Relaxed structures from a DFT study of AlCl3 adsorbed on bare diamond(100), with symmetric dimers (2×1)

They can include metastable forms and reference structures, such as a clean host or a free molecule. Learned potentials proposed many of the starting structures, and made any amorphous part.

A slab (C128H16), relaxed in r2SCAN+rVV10 with the first 64 atoms held:
144
Lattice="10.0616 0 0 0 10.0616 0 0 0 24" pbc="T T F"
H 0.001 0.067 5
H 2.516 0.067 5
H 5.032 0.066 5
H 7.547 0.067 5
H 0.001 2.549 5.038
H 2.516 2.549 5.038
H 5.032 2.549 5.038
H 7.547 2.549 5.038
H 0 5.096 5.001
H 2.516 5.096 5.001
H 5.031 5.096 5.001
H 7.546 5.096 5.001
H 0 7.579 5.038
H 2.516 7.579 5.038
H 5.031 7.579 5.038
H 7.546 7.579 5.038
C 0.001 0.481 6.013
C 2.516 0.481 6.013
C 5.032 0.481 6.013
C 7.547 0.481 6.013
C 0.001 2.103 6.038
C 2.516 2.103 6.038
C 5.032 2.103 6.038
C 7.547 2.103 6.038
C 0.001 5.511 6.014
C 2.516 5.511 6.014
C 5.031 5.511 6.014
C 7.547 5.511 6.014
C 0 7.133 6.038
C 2.516 7.133 6.038
C 5.031 7.133 6.038
C 7.547 7.133 6.038
C 1.258 0.115 6.818
C 3.774 0.115 6.818
C 6.289 0.115 6.818
C 8.805 0.115 6.818
C 1.258 5.146 6.818
C 3.774 5.146 6.818
C 6.289 5.146 6.818
C 8.804 5.146 6.818
C 1.258 2.451 6.853
C 3.774 2.451 6.853
C 6.289 2.451 6.853
C 8.805 2.451 6.853
C 1.258 7.481 6.852
C 3.774 7.481 6.853
C 6.289 7.481 6.853
C 8.804 7.481 6.853
C 1.258 3.819 7.641
C 3.774 3.819 7.641
C 6.289 3.819 7.641
C 8.804 3.819 7.641
C 1.258 8.85 7.641
C 3.774 8.85 7.641
C 6.289 8.85 7.641
C 8.804 8.85 7.641
C 1.258 1.255 7.83
C 3.774 1.255 7.829
C 6.289 1.255 7.83
C 8.805 1.255 7.829
C 1.258 6.286 7.829
C 3.774 6.286 7.83
C 6.289 6.286 7.83
C 8.804 6.286 7.83
C 0 3.821 8.565
C 2.516 3.821 8.565
C 5.031 3.821 8.565
C 7.547 3.821 8.565
C 0 8.851 8.565
C 2.516 8.852 8.565
C 5.031 8.852 8.565
C 7.547 8.852 8.565
C 0.001 1.257 8.681
C 2.516 1.257 8.681
C 5.031 1.257 8.681
C 7.547 1.257 8.681
C 0 6.288 8.681
C 2.516 6.288 8.681
C 5.031 6.288 8.682
C 7.547 6.288 8.682
C 0.001 2.564 9.438
C 2.516 2.564 9.438
C 5.031 2.564 9.438
C 7.547 2.564 9.438
C 0.001 7.595 9.438
C 2.516 7.595 9.438
C 5.031 7.596 9.438
C 7.547 7.596 9.438
C 0 0.014 9.601
C 2.516 0.014 9.601
C 5.031 0.014 9.601
C 7.547 0.014 9.601
C 0.001 5.045 9.601
C 2.516 5.045 9.601
C 5.031 5.045 9.601
C 7.547 5.045 9.601
C 1.258 2.566 10.274
C 3.774 2.566 10.274
C 6.289 2.566 10.274
C 8.804 2.566 10.274
C 1.258 7.597 10.275
C 3.774 7.597 10.275
C 6.289 7.597 10.275
C 8.805 7.597 10.275
C 1.258 0.014 10.543
C 3.774 0.014 10.543
C 6.289 0.014 10.543
C 8.805 0.014 10.543
C 1.258 5.045 10.543
C 3.774 5.045 10.543
C 6.289 5.045 10.544
C 8.804 5.045 10.544
C 1.258 1.377 11.328
C 3.774 1.377 11.328
C 6.289 1.377 11.328
C 8.804 1.377 11.328
C 1.258 6.408 11.328
C 3.773 6.408 11.329
C 6.289 6.408 11.329
C 8.804 6.408 11.329
C 1.258 3.708 11.353
C 3.774 3.708 11.353
C 6.289 3.708 11.353
C 8.804 3.708 11.353
C 1.258 8.739 11.353
C 3.774 8.739 11.353
C 6.289 8.739 11.354
C 8.805 8.739 11.353
C 0.001 1.849 12.01
C 2.516 1.849 12.01
C 5.031 1.849 12.01
C 7.547 1.849 12.01
C 0.001 3.224 12.025
C 2.516 3.224 12.025
C 5.031 3.224 12.025
C 7.547 3.224 12.025
C 0.001 6.88 12.011
C 2.516 6.881 12.01
C 5.031 6.88 12.011
C 7.547 6.88 12.011
C 0.001 8.255 12.026
C 2.516 8.255 12.025
C 5.031 8.255 12.026
C 7.547 8.255 12.026
